Relaxed structures from a DFT study of COOH adsorbed on Al-terminated RuAl(100)

They can include metastable forms and reference structures, such as a clean host or a free molecule. Learned potentials proposed many of the starting structures, and made any amorphous part.

A slab (Al48CHO2Ru36), relaxed in rev-vdW-DF2 with the first 48 atoms held:
88
Lattice="10.7907 0 0 -4.1503 9.9606 0 0 0 25" pbc="T T F"
Al 0 0 6
Al 4.15 0.83 6
Al 8.3 1.66 6
Al 1.66 2.49 6
Al 5.81 3.32 6
Al -0.83 4.15 6
Al 3.32 4.98 6
Al 7.471 5.81 6
Al 0.83 6.64 6
Al 4.98 7.471 6
Al -1.66 8.3 6
Al 2.49 9.131 6
Ru 2.075 0.415 7.496
Ru 6.225 1.245 7.496
Ru -0.415 2.075 7.496
Ru 3.735 2.905 7.496
Ru 7.886 3.735 7.496
Ru 1.245 4.565 7.496
Ru 5.395 5.395 7.496
Ru -1.245 6.225 7.496
Ru 2.905 7.056 7.496
Ru 7.055 7.886 7.496
Ru 0.415 8.716 7.496
Ru 4.565 9.546 7.496
Al 0 0 8.993
Al 4.15 0.83 8.993
Al 8.3 1.66 8.993
Al 1.66 2.49 8.993
Al 5.81 3.32 8.993
Al -0.83 4.15 8.993
Al 3.32 4.98 8.993
Al 7.471 5.81 8.993
Al 0.83 6.64 8.993
Al 4.98 7.471 8.993
Al -1.66 8.3 8.993
Al 2.49 9.131 8.993
Ru 2.075 0.415 10.489
Ru 6.225 1.245 10.489
Ru -0.415 2.075 10.489
Ru 3.735 2.905 10.489
Ru 7.886 3.735 10.489
Ru 1.245 4.565 10.489
Ru 5.395 5.395 10.489
Ru -1.245 6.225 10.489
Ru 2.905 7.056 10.489
Ru 7.055 7.886 10.489
Ru 0.415 8.716 10.489
Ru 4.565 9.546 10.489
Al 0.003 0.005 11.969
Al 4.147 0.825 11.969
Al 8.307 1.669 11.98
Al 1.648 2.488 11.973
Al 5.814 3.325 11.969
Al -0.835 4.144 11.978
Al 3.317 4.994 11.973
Al 7.473 5.798 11.973
Al 0.833 6.645 11.976
Al 4.977 7.465 11.968
Al -1.646 8.302 11.973
Al 2.485 9.122 11.98
Ru 2.077 0.414 13.529
Ru 6.235 1.237 13.489
Ru 3.724 2.912 13.516
Ru 1.242 4.566 13.53
Ru 5.394 5.397 13.529
Ru -1.243 6.223 13.53
Ru 7.067 7.878 13.516
Ru 4.554 9.551 13.489
Ru -0.435 2.068 13.562
Ru 7.887 3.714 13.562
Ru 2.901 7.08 13.556
Ru 0.44 8.721 13.556
Al 4.177 0.842 14.781
Al 1.649 2.484 14.794
Al 5.803 3.296 14.775
Al -0.832 4.147 14.809
Al 3.32 4.994 14.791
Al 7.469 5.798 14.794
Al 0.831 6.643 14.807
Al 4.982 7.5 14.78
Al -1.647 8.305 14.791
Al 6.621 9.944 14.775
Al 8.277 1.624 14.933
Al 2.51 9.159 14.964
C 7.2 0.009 16.807
O 7.911 1.073 16.767
O 2.752 9.53 18.033
H 7.31 0.182 18.69

A slab (Al48CHO2Ru36), relaxed in rev-vdW-DF2 with the first 48 atoms held:
88
Lattice="10.7907 0 0 -4.1503 9.9606 0 0 0 25" pbc="T T F"
Al 0 0 6
Al 4.15 0.83 6
Al 8.3 1.66 6
Al 1.66 2.49 6
Al 5.81 3.32 6
Al -0.83 4.15 6
Al 3.32 4.98 6
Al 7.471 5.81 6
Al 0.83 6.64 6
Al 4.98 7.471 6
Al -1.66 8.3 6
Al 2.49 9.131 6
Ru 2.075 0.415 7.496
Ru 6.225 1.245 7.496
Ru -0.415 2.075 7.496
Ru 3.735 2.905 7.496
Ru 7.886 3.735 7.496
Ru 1.245 4.565 7.496
Ru 5.395 5.395 7.496
Ru -1.245 6.225 7.496
Ru 2.905 7.056 7.496
Ru 7.055 7.886 7.496
Ru 0.415 8.716 7.496
Ru 4.565 9.546 7.496
Al 0 0 8.993
Al 4.15 0.83 8.993
Al 8.3 1.66 8.993
Al 1.66 2.49 8.993
Al 5.81 3.32 8.993
Al -0.83 4.15 8.993
Al 3.32 4.98 8.993
Al 7.471 5.81 8.993
Al 0.83 6.64 8.993
Al 4.98 7.471 8.993
Al -1.66 8.3 8.993
Al 2.49 9.131 8.993
Ru 2.075 0.415 10.489
Ru 6.225 1.245 10.489
Ru -0.415 2.075 10.489
Ru 3.735 2.905 10.489
Ru 7.886 3.735 10.489
Ru 1.245 4.565 10.489
Ru 5.395 5.395 10.489
Ru -1.245 6.225 10.489
Ru 2.905 7.056 10.489
Ru 7.055 7.886 10.489
Ru 0.415 8.716 10.489
Ru 4.565 9.546 10.489
Al 4.156 0.84 11.98
Al 8.288 1.658 11.973
Al 1.664 2.494 11.969
Al 5.806 3.313 11.978
Al -0.834 4.164 11.973
Al 3.323 4.968 11.973
Al 7.473 5.815 11.976
Al 0.827 6.635 11.968
Al 4.994 7.472 11.973
Al -1.666 8.292 11.981
Al 2.493 9.136 11.968
Al 6.637 9.956 11.969
Ru 2.085 0.407 13.49
Ru -0.426 2.082 13.516
Ru 7.883 3.736 13.53
Ru 1.244 4.566 13.528
Ru 5.398 5.393 13.53
Ru 2.917 7.048 13.516
Ru 0.404 8.721 13.489
Ru 4.568 9.545 13.529
Ru 6.205 1.238 13.562
Ru 3.737 2.884 13.562
Ru -1.249 6.25 13.556
Ru 7.081 7.891 13.556
Al 0.027 0.013 14.781
Al 8.29 1.654 14.794
Al 1.653 2.466 14.775
Al 5.809 3.317 14.809
Al -0.83 4.164 14.791
Al 3.319 4.968 14.794
Al 7.472 5.812 14.807
Al 0.832 6.67 14.78
Al 4.994 7.475 14.791
Al 2.471 9.114 14.775
Al 4.127 0.795 14.933
Al -1.64 8.329 14.966
O 3.765 0.243 16.766
C -1.089 9.135 16.808
O -1.367 8.684 18.034
H -0.95 9.294 18.688

A slab (Al48CHO2Ru36), relaxed in rev-vdW-DF2 with the first 48 atoms held:
88
Lattice="10.7907 0 0 -4.1503 9.9606 0 0 0 25" pbc="T T F"
Al 0 0 6
Al 4.15 0.83 6
Al 8.3 1.66 6
Al 1.66 2.49 6
Al 5.81 3.32 6
Al -0.83 4.15 6
Al 3.32 4.98 6
Al 7.471 5.81 6
Al 0.83 6.64 6
Al 4.98 7.471 6
Al -1.66 8.3 6
Al 2.49 9.131 6
Ru 2.075 0.415 7.496
Ru 6.225 1.245 7.496
Ru -0.415 2.075 7.496
Ru 3.735 2.905 7.496
Ru 7.886 3.735 7.496
Ru 1.245 4.565 7.496
Ru 5.395 5.395 7.496
Ru -1.245 6.225 7.496
Ru 2.905 7.056 7.496
Ru 7.055 7.886 7.496
Ru 0.415 8.716 7.496
Ru 4.565 9.546 7.496
Al 0 0 8.993
Al 4.15 0.83 8.993
Al 8.3 1.66 8.993
Al 1.66 2.49 8.993
Al 5.81 3.32 8.993
Al -0.83 4.15 8.993
Al 3.32 4.98 8.993
Al 7.471 5.81 8.993
Al 0.83 6.64 8.993
Al 4.98 7.471 8.993
Al -1.66 8.3 8.993
Al 2.49 9.131 8.993
Ru 2.075 0.415 10.489
Ru 6.225 1.245 10.489
Ru -0.415 2.075 10.489
Ru 3.735 2.905 10.489
Ru 7.886 3.735 10.489
Ru 1.245 4.565 10.489
Ru 5.395 5.395 10.489
Ru -1.245 6.225 10.489
Ru 2.905 7.056 10.489
Ru 7.055 7.886 10.489
Ru 0.415 8.716 10.489
Ru 4.565 9.546 10.489
Al 4.15 0.831 11.963
Al 8.3 1.644 11.993
Al 1.656 2.487 11.965
Al 5.814 3.334 11.974
Al -0.839 4.146 11.968
Al 3.329 4.983 11.968
Al 7.467 5.797 11.974
Al 0.834 6.641 11.962
Al 4.976 7.49 11.992
Al -1.666 8.298 11.964
Al 2.518 9.136 11.976
Al 6.632 9.953 11.995
Ru 2.087 0.417 13.521
Ru 6.228 1.253 13.52
Ru -0.43 2.063 13.503
Ru 3.728 2.906 13.523
Ru 1.247 4.568 13.502
Ru -1.237 6.216 13.523
Ru 2.912 7.057 13.533
Ru 7.047 7.88 13.514
Ru 0.402 8.71 13.502
Ru 7.887 3.722 13.56
Ru 5.392 5.409 13.552
Ru 4.601 9.556 13.629
Al 4.164 0.831 14.78
Al 1.629 2.491 14.776
Al 5.797 3.322 14.794
Al -0.815 4.123 14.785
Al 3.31 4.981 14.794
Al 7.476 5.822 14.789
Al 0.841 6.641 14.784
Al -1.677 8.289 14.779
Al 2.451 9.133 14.755
Al 0.128 0.008 14.93
Al 4.976 7.451 14.909
Al 8.25 1.694 14.952
C 5.099 9.784 15.93
O 8.491 0.751 16.529
O 4.791 8.327 16.604
H 5.421 8.225 17.342
